Relaxed structures from a DFT study of an adlayer of PhEt on Mo(321)

They can include metastable forms and reference structures, such as a clean host or a free molecule. Learned potentials proposed many of the starting structures, and made any amorphous part.

A slab (C32H40Mo99), relaxed in rev-vdW-DF2 with the first 45 atoms held:
171
Lattice="13.6343 0 0 -5.9991 12.2436 0 0 0 27.5" pbc="T T F"
Mo 0 0 6
Mo 2.363 1.36 6
Mo 4.727 2.721 6
Mo 7.09 4.081 6
Mo 9.453 5.442 6
Mo -1.818 6.802 6
Mo 0.545 8.162 6
Mo 2.909 9.523 6
Mo 5.272 10.883 6
Mo 9.271 0.291 6.841
Mo 11.635 1.652 6.841
Mo 0.364 3.012 6.841
Mo 2.727 4.373 6.841
Mo 5.09 5.733 6.841
Mo 7.453 7.093 6.841
Mo -3.818 8.454 6.841
Mo -1.454 9.814 6.841
Mo 0.909 11.175 6.841
Mo 4.908 0.583 7.683
Mo 7.272 1.943 7.683
Mo 9.635 3.304 7.683
Mo -1.636 4.664 7.683
Mo 0.727 6.025 7.683
Mo 3.09 7.385 7.683
Mo 5.454 8.745 7.683
Mo 7.817 10.106 7.683
Mo -3.454 11.466 7.683
Mo 0.545 0.875 8.525
Mo 2.909 2.235 8.525
Mo 5.272 3.595 8.525
Mo 7.635 4.956 8.525
Mo 9.998 6.316 8.525
Mo -1.272 7.677 8.525
Mo 1.091 9.037 8.525
Mo 3.454 10.397 8.525
Mo 5.817 11.758 8.525
Mo 9.817 1.166 9.366
Mo 12.18 2.526 9.366
Mo 0.909 3.887 9.366
Mo 3.272 5.247 9.366
Mo 5.636 6.608 9.366
Mo 7.999 7.968 9.366
Mo -3.272 9.328 9.366
Mo -0.909 10.689 9.366
Mo 1.454 12.049 9.366
Mo 3.092 0.114 10.188
Mo 5.452 1.481 10.231
Mo 7.81 2.824 10.242
Mo 10.182 4.199 10.215
Mo -1.093 5.556 10.223
Mo 1.261 6.922 10.248
Mo 3.631 8.262 10.228
Mo 6 9.632 10.207
Mo -5.277 11.001 10.199
Mo 12.379 0.415 11.028
Mo 5.835 4.487 11.047
Mo 8.216 5.852 11.038
Mo -0.702 8.569 11.033
Mo 4.02 11.29 11.039
Mo 1.107 1.769 11.072
Mo 3.489 3.14 11.051
Mo -3.061 7.219 11.089
Mo 1.66 9.942 11.074
Mo 1.469 4.777 11.844
Mo -2.711 10.237 11.842
Mo 8.008 0.677 11.88
Mo 10.385 2.039 11.877
Mo -0.897 3.437 11.917
Mo 3.836 6.16 11.867
Mo 6.214 7.476 11.873
Mo 8.556 8.872 11.91
Mo -0.354 11.596 11.879
Mo 8.4 3.683 12.73
Mo 4.254 9.165 12.748
Mo 6.572 10.493 12.731
Mo -4.729 11.848 12.739
Mo 3.659 0.971 12.803
Mo 10.732 5.099 12.786
Mo 1.905 7.807 12.846
Mo 6.075 2.351 12.891
Mo -0.504 6.435 12.869
Mo 3.998 4.015 13.443
Mo 1.585 2.594 13.478
Mo 6.409 5.446 13.524
Mo -2.576 8.163 13.479
Mo -0.213 9.472 13.486
Mo 2.196 10.751 13.501
Mo 4.555 12.208 13.546
Mo 12.903 1.183 13.62
Mo 8.745 6.667 13.639
Mo 2.04 5.537 14.24
Mo 6.304 0.144 14.316
Mo 8.664 1.433 14.315
Mo 10.883 3.051 14.288
Mo -0.36 4.141 14.29
Mo 4.418 6.962 14.303
Mo 6.693 8.47 14.284
Mo -4.5 9.715 14.252
Mo -2.27 11.222 14.354
C 4.414 2.403 14.97
C -0.788 7.651 15.044
C 3.311 1.397 15.097
C 1.36 8.88 15.091
H 2.318 1.902 15.326
H 4.022 3.443 15.348
C -0.045 6.342 15.312
C 2.1 7.571 15.327
C 5.724 2.088 15.54
H -1.825 7.61 15.484
C -0.059 8.861 15.49
H 1.94 9.741 15.524
C 11.767 0.219 15.615
C 7.615 5.616 15.625
H 6.406 2.925 15.707
C 10.32 0.518 15.85
H 7.926 4.583 15.808
C 8.636 6.628 15.848
H 6.06 11.432 15.812
C 12.784 1.219 15.86
H -0.72 5.666 15.895
C 6.182 5.912 15.852
H 3.046 7.797 15.882
C 1.292 6.486 15.956
C 3.473 0.282 16.081
C 12.356 2.6 16.12
C 8.206 8.001 16.116
H 9.616 6.311 16.214
H 0.116 0.892 16.26
C 9.986 1.9 16.271
H 5.626 5.108 16.348
C 5.834 7.294 16.252
C 5.872 0.928 16.388
H -0.411 9.424 16.352
H 3.79 11.958 16.376
C 11.002 2.886 16.536
H -0.492 3.267 16.535
C 6.857 8.287 16.511
H 8.987 8.695 16.49
C 4.79 0.027 16.608
H -3.393 12.24 16.688
H 9.04 2.046 16.822
H 4.926 7.424 16.859
H 6.744 0.858 17.046
H -2.338 4.938 17.113
H 5.53 9.82 17.227
H 7.239 10.283 17.205
H 9.648 4.342 17.342
C 10.709 4.059 17.436
C 1.501 6.099 17.401
C 6.551 9.448 17.424
H 1.053 5.103 17.576
H 2.583 5.981 17.595
H -1.759 10.441 17.611
H -0.061 10.913 17.823
C -1.09 11.306 17.767
H -0.18 7.225 18.232
H 1.362 8.107 18.257
C 0.905 7.114 18.39
C 11.034 3.743 18.904
C 6.681 9.054 18.903
H -1.536 3.492 19.026
H 3.519 0.119 19.083
H 7.701 8.708 19.127
C -1.447 11.984 19.098
H 5.987 8.238 19.156
H 5.218 0.594 19.294
H 10.444 2.885 19.26
H 1.069 6.798 19.431
H 10.809 4.606 19.549
H 6.456 9.909 19.557
H -1.354 11.277 19.936

A slab (C32H40Mo99), relaxed in rev-vdW-DF2 with the first 45 atoms held:
171
Lattice="13.6343 0 0 -5.9991 12.2436 0 0 0 27.5" pbc="T T F"
Mo 0 0 6
Mo 2.363 1.36 6
Mo 4.727 2.721 6
Mo 7.09 4.081 6
Mo 9.453 5.442 6
Mo -1.818 6.802 6
Mo 0.545 8.162 6
Mo 2.909 9.523 6
Mo 5.272 10.883 6
Mo 9.271 0.291 6.841
Mo 11.635 1.652 6.841
Mo 0.364 3.012 6.841
Mo 2.727 4.373 6.841
Mo 5.09 5.733 6.841
Mo 7.453 7.093 6.841
Mo -3.818 8.454 6.841
Mo -1.454 9.814 6.841
Mo 0.909 11.175 6.841
Mo 4.908 0.583 7.683
Mo 7.272 1.943 7.683
Mo 9.635 3.304 7.683
Mo -1.636 4.664 7.683
Mo 0.727 6.025 7.683
Mo 3.09 7.385 7.683
Mo 5.454 8.745 7.683
Mo 7.817 10.106 7.683
Mo -3.454 11.466 7.683
Mo 0.545 0.875 8.525
Mo 2.909 2.235 8.525
Mo 5.272 3.595 8.525
Mo 7.635 4.956 8.525
Mo 9.998 6.316 8.525
Mo -1.272 7.677 8.525
Mo 1.091 9.037 8.525
Mo 3.454 10.397 8.525
Mo 5.817 11.758 8.525
Mo 9.817 1.166 9.366
Mo 12.18 2.526 9.366
Mo 0.909 3.887 9.366
Mo 3.272 5.247 9.366
Mo 5.636 6.608 9.366
Mo 7.999 7.968 9.366
Mo -3.272 9.328 9.366
Mo -0.909 10.689 9.366
Mo 1.454 12.049 9.366
Mo 3.091 0.117 10.215
Mo 5.438 1.473 10.244
Mo 7.814 2.826 10.229
Mo 10.183 4.201 10.208
Mo -1.084 5.556 10.223
Mo 1.271 6.927 10.244
Mo 3.634 8.269 10.226
Mo 5.998 9.636 10.209
Mo -5.275 11.001 10.205
Mo 12.381 0.417 11.033
Mo 5.829 4.488 11.049
Mo 8.211 5.849 11.035
Mo -0.703 8.567 11.02
Mo 4.024 11.295 11.041
Mo 1.107 1.766 11.073
Mo 3.481 3.127 11.051
Mo -3.057 7.218 11.08
Mo 1.666 9.952 11.072
Mo 1.482 4.778 11.84
Mo 8.007 0.688 11.877
Mo 10.386 2.041 11.883
Mo -0.907 3.437 11.912
Mo 3.848 6.146 11.88
Mo 6.216 7.47 11.875
Mo 8.552 8.859 11.906
Mo -2.717 10.227 11.873
Mo -0.358 11.596 11.881
Mo 8.405 3.688 12.728
Mo 6.576 10.502 12.736
Mo 6.089 2.341 12.812
Mo 10.733 5.087 12.778
Mo 1.917 7.817 12.831
Mo 4.256 9.175 12.753
Mo -4.726 11.861 12.756
Mo 3.62 0.954 12.864
Mo -0.491 6.431 12.857
Mo 1.602 2.708 13.469
Mo 4.053 3.935 13.524
Mo 6.404 5.444 13.53
Mo -2.566 8.097 13.468
Mo -0.178 9.46 13.469
Mo 2.183 10.79 13.492
Mo 4.555 12.219 13.548
Mo 12.912 1.194 13.62
Mo 8.749 6.658 13.627
Mo 2.069 5.575 14.23
Mo -4.517 9.676 14.237
Mo 6.242 0.231 14.317
Mo 8.639 1.466 14.312
Mo 10.883 3.06 14.293
Mo -0.362 4.152 14.292
Mo 4.423 6.968 14.31
Mo 6.685 8.478 14.285
Mo -2.22 11.033 14.292
C -0.759 7.647 15.035
C 3.28 2.2 15.115
C 1.382 8.893 15.075
C -0.006 6.349 15.318
C 2.126 7.595 15.349
C 3.359 0.739 15.365
H 2.303 2.611 15.511
C 4.435 3.026 15.494
H -1.794 7.596 15.478
C -0.043 8.871 15.48
H 1.954 9.764 15.503
C 11.767 0.242 15.608
H 2.369 0.333 15.63
C 7.629 5.657 15.619
C 10.32 0.535 15.845
C 5.693 2.3 15.768
H 7.936 4.626 15.815
C 8.649 6.668 15.84
H 6.064 11.458 15.81
C 12.783 1.248 15.855
H -0.676 5.668 15.902
C 6.195 5.959 15.853
H 3.068 7.827 15.905
H 6.557 2.921 16.027
C 1.327 6.504 15.961
C 4.49 0.171 16.121
C 12.344 2.624 16.129
C 8.215 8.045 16.097
H 4.221 3.839 16.208
H 9.624 6.353 16.221
H 0.108 0.922 16.275
C 5.646 0.997 16.338
C 9.976 1.913 16.27
C 5.851 7.335 16.271
H 5.651 5.158 16.362
H -0.37 9.389 16.383
H 3.794 11.97 16.367
C 10.988 2.9 16.543
C 6.872 8.329 16.515
H 8.999 8.743 16.464
H -0.511 3.294 16.551
H -2.377 10.476 16.669
H 9.026 2.05 16.817
H 4.945 7.461 16.879
H 6.422 0.662 17.037
H -2.358 4.954 17.116
C -1.844 11.341 17.142
H 5.553 9.863 17.248
H 7.262 10.329 17.194
H 9.627 4.359 17.333
C 10.687 4.075 17.437
C 1.564 6.059 17.385
C 6.579 9.493 17.428
H 1.131 5.051 17.527
H 2.651 5.948 17.558
H -0.908 10.929 17.554
H -3.697 12.228 17.893
H -0.119 7.125 18.285
H 1.41 8.031 18.314
C -2.731 11.868 18.278
C 0.97 7.027 18.42
H 3.76 0.466 18.79
C 10.998 3.765 18.909
C 6.735 9.105 18.906
H -1.574 3.513 19.042
H -2.933 11.079 19.017
H 7.76 8.761 19.112
H 6.048 8.289 19.174
H 10.403 2.909 19.263
H 1.157 6.677 19.447
H 10.768 4.63 19.549
H 6.522 9.963 19.562

A slab (C32H40Mo99), relaxed in rev-vdW-DF2 with the first 45 atoms held:
171
Lattice="13.6343 0 0 -5.9991 12.2436 0 0 0 27.5" pbc="T T F"
Mo 0 0 6
Mo 2.363 1.36 6
Mo 4.727 2.721 6
Mo 7.09 4.081 6
Mo 9.453 5.442 6
Mo -1.818 6.802 6
Mo 0.545 8.162 6
Mo 2.909 9.523 6
Mo 5.272 10.883 6
Mo 9.271 0.291 6.841
Mo 11.635 1.652 6.841
Mo 0.364 3.012 6.841
Mo 2.727 4.373 6.841
Mo 5.09 5.733 6.841
Mo 7.453 7.093 6.841
Mo -3.818 8.454 6.841
Mo -1.454 9.814 6.841
Mo 0.909 11.175 6.841
Mo 4.908 0.583 7.683
Mo 7.272 1.943 7.683
Mo 9.635 3.304 7.683
Mo -1.636 4.664 7.683
Mo 0.727 6.025 7.683
Mo 3.09 7.385 7.683
Mo 5.454 8.745 7.683
Mo 7.817 10.106 7.683
Mo -3.454 11.466 7.683
Mo 0.545 0.875 8.525
Mo 2.909 2.235 8.525
Mo 5.272 3.595 8.525
Mo 7.635 4.956 8.525
Mo 9.998 6.316 8.525
Mo -1.272 7.677 8.525
Mo 1.091 9.037 8.525
Mo 3.454 10.397 8.525
Mo 5.817 11.758 8.525
Mo 9.817 1.166 9.366
Mo 12.18 2.526 9.366
Mo 0.909 3.887 9.366
Mo 3.272 5.247 9.366
Mo 5.636 6.608 9.366
Mo 7.999 7.968 9.366
Mo -3.272 9.328 9.366
Mo -0.909 10.689 9.366
Mo 1.454 12.049 9.366
Mo 3.092 0.114 10.188
Mo 5.452 1.481 10.231
Mo 7.81 2.824 10.242
Mo 10.183 4.198 10.215
Mo -1.093 5.556 10.223
Mo 1.261 6.922 10.248
Mo 3.631 8.262 10.228
Mo 6 9.632 10.207
Mo -5.277 11.001 10.199
Mo 12.379 0.415 11.028
Mo 5.835 4.487 11.047
Mo 8.216 5.852 11.038
Mo -0.702 8.569 11.033
Mo 4.02 11.29 11.039
Mo 1.107 1.769 11.072
Mo 3.489 3.14 11.051
Mo -3.061 7.219 11.089
Mo 1.66 9.942 11.074
Mo 1.469 4.777 11.844
Mo -2.711 10.237 11.842
Mo 8.008 0.677 11.88
Mo 10.385 2.039 11.877
Mo -0.897 3.437 11.918
Mo 3.835 6.16 11.867
Mo 6.214 7.477 11.873
Mo 8.556 8.872 11.91
Mo -0.354 11.596 11.879
Mo 8.4 3.683 12.729
Mo 4.254 9.165 12.749
Mo 6.572 10.493 12.731
Mo -4.729 11.848 12.739
Mo 3.659 0.971 12.804
Mo 10.732 5.099 12.787
Mo 1.904 7.807 12.847
Mo 6.076 2.352 12.89
Mo -0.504 6.435 12.869
Mo 3.998 4.016 13.443
Mo 1.584 2.594 13.478
Mo 6.409 5.446 13.524
Mo -2.576 8.163 13.479
Mo -0.214 9.472 13.486
Mo 2.196 10.751 13.501
Mo 4.555 12.208 13.546
Mo 12.903 1.183 13.62
Mo 8.744 6.667 13.638
Mo 2.04 5.537 14.241
Mo 6.305 0.145 14.316
Mo 8.664 1.433 14.315
Mo 10.882 3.051 14.288
Mo -0.36 4.141 14.29
Mo 4.418 6.961 14.303
Mo 6.693 8.47 14.284
Mo -4.5 9.715 14.252
Mo -2.27 11.222 14.354
C 4.415 2.404 14.97
C -0.789 7.651 15.045
C 3.311 1.397 15.097
C 1.36 8.88 15.09
H 2.319 1.903 15.326
H 4.023 3.444 15.348
C -0.045 6.343 15.312
C 2.099 7.571 15.327
C 5.725 2.088 15.54
H -1.826 7.611 15.485
C -0.059 8.862 15.49
H 1.94 9.742 15.524
C 11.767 0.219 15.615
C 7.614 5.616 15.625
H 6.407 2.926 15.707
H 7.926 4.584 15.807
C 8.635 6.628 15.848
H 6.061 11.433 15.813
C 10.32 0.518 15.85
C 12.783 1.22 15.86
H -0.72 5.666 15.896
C 6.181 5.911 15.852
H 3.045 7.797 15.882
C 1.292 6.486 15.956
C 3.474 0.283 16.081
C 12.355 2.6 16.121
C 8.204 8.001 16.117
H 9.615 6.312 16.214
H 0.116 0.894 16.26
C 9.985 1.9 16.272
H 5.625 5.107 16.347
C 5.832 7.293 16.251
C 5.873 0.929 16.388
H -0.412 9.425 16.352
H 3.79 11.958 16.376
C 11.001 2.886 16.536
H -0.493 3.268 16.535
C 6.855 8.286 16.511
H 8.985 8.695 16.492
C 4.79 0.029 16.61
H -3.392 12.24 16.688
H 9.039 2.045 16.823
H 4.924 7.422 16.858
H 6.745 0.859 17.046
H -2.341 4.939 17.111
H 5.525 9.818 17.224
H 7.235 10.282 17.208
H 9.646 4.342 17.341
C 10.707 4.06 17.435
C 1.5 6.099 17.402
C 6.546 9.446 17.424
H 1.051 5.104 17.577
H 2.582 5.979 17.594
H -1.758 10.445 17.616
H -0.059 10.917 17.826
C -1.089 11.31 17.77
H -0.177 7.23 18.234
H 1.368 8.108 18.257
C 0.908 7.116 18.39
C 11.032 3.747 18.903
C 6.671 9.051 18.903
H -1.538 3.497 19.026
H 3.522 0.126 19.085
H 7.691 8.706 19.131
C -1.444 11.991 19.101
H 5.977 8.234 19.153
H 5.222 0.601 19.294
H 10.442 2.89 19.261
H 1.071 6.799 19.431
H 10.807 4.611 19.547
H 6.443 9.905 19.558
H -1.351 11.286 19.939

A slab (C40H50Mo99), relaxed in rev-vdW-DF2 with the first 45 atoms held:
189
Lattice="13.6343 0 0 -5.9991 12.2436 0 0 0 27.5" pbc="T T F"
Mo 0 0 6
Mo 2.363 1.36 6
Mo 4.727 2.721 6
Mo 7.09 4.081 6
Mo 9.453 5.442 6
Mo -1.818 6.802 6
Mo 0.545 8.162 6
Mo 2.909 9.523 6
Mo 5.272 10.883 6
Mo 9.271 0.291 6.841
Mo 11.635 1.652 6.841
Mo 0.364 3.012 6.841
Mo 2.727 4.373 6.841
Mo 5.09 5.733 6.841
Mo 7.453 7.093 6.841
Mo -3.818 8.454 6.841
Mo -1.454 9.814 6.841
Mo 0.909 11.175 6.841
Mo 4.908 0.583 7.683
Mo 7.272 1.943 7.683
Mo 9.635 3.304 7.683
Mo -1.636 4.664 7.683
Mo 0.727 6.025 7.683
Mo 3.09 7.385 7.683
Mo 5.454 8.745 7.683
Mo 7.817 10.106 7.683
Mo -3.454 11.466 7.683
Mo 0.545 0.875 8.525
Mo 2.909 2.235 8.525
Mo 5.272 3.595 8.525
Mo 7.635 4.956 8.525
Mo 9.998 6.316 8.525
Mo -1.272 7.677 8.525
Mo 1.091 9.037 8.525
Mo 3.454 10.397 8.525
Mo 5.817 11.758 8.525
Mo 9.817 1.166 9.366
Mo 12.18 2.526 9.366
Mo 0.909 3.887 9.366
Mo 3.272 5.247 9.366
Mo 5.636 6.608 9.366
Mo 7.999 7.968 9.366
Mo -3.272 9.328 9.366
Mo -0.909 10.689 9.366
Mo 1.454 12.049 9.366
Mo 3.094 0.108 10.248
Mo 5.44 1.461 10.23
Mo 7.82 2.821 10.21
Mo 10.179 4.192 10.206
Mo -1.094 5.558 10.207
Mo 1.272 6.922 10.222
Mo 3.64 8.282 10.21
Mo 6.013 9.653 10.21
Mo -5.255 10.996 10.234
Mo 1.116 1.762 11.02
Mo 5.841 4.487 11.034
Mo 8.204 5.853 11.03
Mo -0.701 8.575 11.047
Mo 12.404 0.431 11.074
Mo 3.478 3.14 11.065
Mo -3.078 7.212 11.076
Mo 1.644 9.928 11.055
Mo 4.017 11.309 11.088
Mo 7.986 0.682 11.874
Mo 10.365 2.057 11.903
Mo -0.893 3.434 11.888
Mo 1.465 4.806 11.878
Mo 3.832 6.127 11.858
Mo 6.211 7.477 11.855
Mo 8.557 8.874 11.92
Mo -2.69 10.212 11.881
Mo -0.343 11.569 11.918
Mo 6.077 2.38 12.743
Mo 8.389 3.672 12.728
Mo 1.881 7.76 12.732
Mo 4.217 9.13 12.719
Mo 3.733 1.004 12.849
Mo 10.721 5.061 12.771
Mo -0.534 6.422 12.764
Mo 6.567 10.53 12.768
Mo -4.684 11.888 12.867
Mo 12.848 1.295 13.494
Mo 1.59 2.69 13.472
Mo 4.026 3.963 13.468
Mo 6.385 5.414 13.537
Mo -2.552 8.047 13.454
Mo 4.557 12.162 13.491
Mo 8.725 6.639 13.63
Mo -0.121 9.424 13.591
Mo 2.247 10.776 13.601
Mo 2.052 5.628 14.228
Mo 6.674 8.499 14.238
Mo 6.178 0.171 14.333
Mo 8.559 1.537 14.328
Mo 10.908 2.941 14.281
Mo -0.432 4.338 14.29
Mo 4.418 6.873 14.274
Mo -4.514 9.63 14.284
Mo -2.227 10.92 14.344
C 1.094 0.899 15.037
C 3.227 2.156 14.957
C 3.967 0.859 15.22
H 0.035 0.919 15.443
C 1.821 2.148 15.45
H 3.835 3.018 15.387
H 2.329 8.173 15.452
C 1.734 9.095 15.509
C 7.6 5.746 15.582
C -4.213 11.919 15.633
H 4.946 1.131 15.712
H 7.486 3.139 15.716
C 0.328 8.937 15.714
C 6.134 5.979 15.813
H 4.462 9.569 15.846
C 2.456 10.319 15.778
H 10.018 3.639 15.908
H 7.933 4.76 15.893
C 8.601 6.772 15.86
H -0.09 7.945 15.893
C -0.454 10.127 15.933
C -2.816 12.118 15.994
C 8.091 8.137 16.064
C 1.64 11.467 16.127
C 9.585 2.588 16.187
C 5.746 7.341 16.227
H 4.321 11.287 16.188
H 2.189 4.58 16.345
H 5.635 5.158 16.341
H 10.308 5.533 16.304
C 0.231 11.364 16.325
H 1.62 2.565 16.441
C 8.137 2.58 16.407
H -0.091 3.447 16.447
H -1.454 9.942 16.366
C 3.844 10.303 16.384
H 7.626 10.964 16.404
C 6.73 8.352 16.473
H 8.847 8.829 16.479
H 8.161 0.021 16.658
C 9.774 6.388 16.743
H -3.129 7.219 16.747
H 4.781 7.461 16.749
C 1.322 5.096 16.796
C -5.047 11.343 16.789
H 5.601 2.668 16.949
C 0.06 4.459 16.858
H 6.441 9.284 16.963
H -2.472 11.804 16.987
H 11.444 1.853 17.103
H -0.222 11.999 17.091
C 10.357 1.922 17.223
H -4.499 10.499 17.239
C 1.527 6.295 17.484
H 2.515 6.763 17.454
H 0.028 0.94 17.577
C 7.565 2.162 17.635
C -0.959 5.039 17.612
H -1.919 4.528 17.698
C 0.671 0.114 17.914
C 6.109 2.453 17.906
C 3.848 10.038 17.896
H 3.55 9.003 18.124
H 8.636 5.189 18.168
C 9.297 6.069 18.169
C 0.494 6.899 18.222
H 1.234 8.89 18.218
H 1.604 0.547 18.305
C 9.764 1.406 18.349
H 5.617 1.564 18.34
C -0.744 6.25 18.275
H 4.85 10.201 18.324
H 3.151 10.712 18.419
H 6.375 4.553 18.453
C 8.37 1.553 18.585
H 8.731 6.914 18.593
H 7.787 11.854 18.745
H -1.232 9.091 18.76
C 5.91 3.642 18.858
H 10.132 5.848 18.851
H -1.557 6.69 18.852
C 0.752 8.206 18.934
H 4.838 3.845 19.01
H 10.383 0.901 19.094
H 7.94 1.21 19.53
C -0.47 8.898 19.532
H 1.504 8.031 19.726
H 6.364 3.441 19.839
H -0.181 9.867 19.964
H -0.937 8.303 20.331

A slab (C40H50Mo99), relaxed in rev-vdW-DF2 with the first 45 atoms held:
189
Lattice="13.6343 0 0 -5.9991 12.2436 0 0 0 27.5" pbc="T T F"
Mo 0 0 6
Mo 2.363 1.36 6
Mo 4.727 2.721 6
Mo 7.09 4.081 6
Mo 9.453 5.442 6
Mo -1.818 6.802 6
Mo 0.545 8.162 6
Mo 2.909 9.523 6
Mo 5.272 10.883 6
Mo 9.271 0.291 6.841
Mo 11.635 1.652 6.841
Mo 0.364 3.012 6.841
Mo 2.727 4.373 6.841
Mo 5.09 5.733 6.841
Mo 7.453 7.093 6.841
Mo -3.818 8.454 6.841
Mo -1.454 9.814 6.841
Mo 0.909 11.175 6.841
Mo 4.908 0.583 7.683
Mo 7.272 1.943 7.683
Mo 9.635 3.304 7.683
Mo -1.636 4.664 7.683
Mo 0.727 6.025 7.683
Mo 3.09 7.385 7.683
Mo 5.454 8.745 7.683
Mo 7.817 10.106 7.683
Mo -3.454 11.466 7.683
Mo 0.545 0.875 8.525
Mo 2.909 2.235 8.525
Mo 5.272 3.595 8.525
Mo 7.635 4.956 8.525
Mo 9.998 6.316 8.525
Mo -1.272 7.677 8.525
Mo 1.091 9.037 8.525
Mo 3.454 10.397 8.525
Mo 5.817 11.758 8.525
Mo 9.817 1.166 9.366
Mo 12.18 2.526 9.366
Mo 0.909 3.887 9.366
Mo 3.272 5.247 9.366
Mo 5.636 6.608 9.366
Mo 7.999 7.968 9.366
Mo -3.272 9.328 9.366
Mo -0.909 10.689 9.366
Mo 1.454 12.049 9.366
Mo 3.082 0.114 10.2
Mo 5.435 1.48 10.2
Mo 7.811 2.838 10.201
Mo 10.182 4.204 10.206
Mo -1.075 5.559 10.228
Mo 1.28 6.917 10.237
Mo 3.639 8.277 10.246
Mo 5.998 9.628 10.242
Mo -5.274 10.996 10.216
Mo 5.834 4.493 11.046
Mo 8.209 5.858 11.045
Mo 1.663 9.922 11.023
Mo 12.384 0.418 11.057
Mo 1.098 1.786 11.068
Mo 3.454 3.143 11.066
Mo -3.067 7.226 11.101
Mo -0.685 8.58 11.08
Mo 4.022 11.306 11.071
Mo 7.976 0.714 11.845
Mo 10.361 2.051 11.872
Mo -0.906 3.424 11.867
Mo 1.45 4.802 11.917
Mo 3.827 6.134 11.862
Mo 6.23 7.465 11.902
Mo 8.554 8.847 11.923
Mo -2.703 10.233 11.886
Mo -0.377 11.58 11.863
Mo 5.999 2.353 12.721
Mo 8.398 3.654 12.716
Mo 10.754 5.045 12.749
Mo -4.691 11.857 12.728
Mo 3.64 0.97 12.759
Mo -0.539 6.417 12.793
Mo 4.3 9.172 12.842
Mo 6.617 10.546 12.763
Mo 1.86 7.803 12.861
Mo 4.494 12.159 13.45
Mo 3.957 4.01 13.466
Mo 6.361 5.329 13.464
Mo -2.518 8.058 13.501
Mo -0.251 9.471 13.505
Mo 2.13 10.852 13.466
Mo 12.887 1.259 13.562
Mo 1.62 2.642 13.554
Mo 8.799 6.581 13.658
Mo 6.116 0.287 14.246
Mo -4.52 9.663 14.204
Mo 8.502 1.589 14.302
Mo 10.874 2.893 14.257
Mo -0.363 4.237 14.346
Mo 2.024 5.645 14.293
Mo 4.411 6.944 14.29
Mo -2.167 11.086 14.306
Mo 6.768 8.365 14.386
C 3.715 10.341 15.036
C 1.614 9.034 15.068
C 4.493 9.061 15.255
H 7.186 4.557 15.533
C 7.54 5.61 15.519
C 2.364 7.779 15.508
H 0.563 9.005 15.473
C 2.305 10.291 15.476
H 4.304 11.209 15.45
H 1.766 0.837 15.586
C 0.87 1.462 15.567
C 13.24 0.796 15.742
H 5.464 9.347 15.746
C 8.947 5.774 15.775
C 1 2.858 15.947
H 9.578 4.891 15.904
H 0.784 6.279 15.949
C 9.492 7.071 15.944
H 7.213 11.96 15.897
C 12.068 1.581 15.952
C 6.609 6.625 16.045
C 3.739 8.011 15.973
C 8.52 8.188 16.113
C 7.08 1.138 16.224
C -1.474 3.036 16.185
H -2.223 8.063 16.245
H 6.644 0.089 16.265
H 11.184 1.048 16.31
H 1.978 3.178 16.321
H -2.171 6.303 16.252
H -2.518 10.08 16.307
C -0.141 3.612 16.444
H 1.977 10.814 16.381
H 5.669 6.265 16.475
C 1.605 6.879 16.468
C 7.161 7.859 16.509
H 9.107 0.337 16.552
C 8.483 1.235 16.613
H 5.111 2.028 16.552
C -2.774 7.167 16.588
H 8.93 9.085 16.617
C 6.174 2.127 16.791
H 11.369 3.477 16.811
H 4.151 4.306 16.757
H 2.338 6.158 16.88
H 4.022 7.715 16.992
C -2.297 10.843 17.085
H 6.639 8.479 17.242
H -0.207 10.313 17.238
H -4.348 11.511 17.227
H -0.026 8.084 17.308
C 8.88 2.248 17.534
C 0.921 7.627 17.624
C -1.016 10.917 17.65
C -3.339 11.59 17.638
C 6.6 3.11 17.652
C 4.216 4.064 17.834
C 0.016 4.357 17.751
H 1.016 4.81 17.793
H -0.722 5.174 17.818
H 9.914 2.256 17.887
H 3.754 3.075 17.982
C 7.985 3.167 18.023
H 1.586 8.424 17.994
C -2.891 7.185 18.119
H 6.08 5.104 18.205
C 5.661 4.088 18.318
H 3.612 4.801 18.389
H 10.226 6.279 18.475
H 0.699 6.948 18.458
H -3.465 8.059 18.466
H -1.901 7.228 18.596
C 2.905 0.195 18.722
H 8.313 3.937 18.727
C -0.784 11.757 18.732
H 0.586 2.599 18.906
H -1.148 2.976 18.99
C -0.143 3.422 18.959
H 2.078 0.776 19.134
H 0.221 11.826 19.158
C 4.182 0.291 19.285
H 5.689 3.897 19.408
H 0.019 3.963 19.904
H 5.352 1.819 20.189
H 2.972 2.724 20.226
C 4.498 1.177 20.468
C 3.356 2.039 20.997
H 4.878 0.535 21.283
H 2.514 1.426 21.35
H 3.699 2.649 21.844
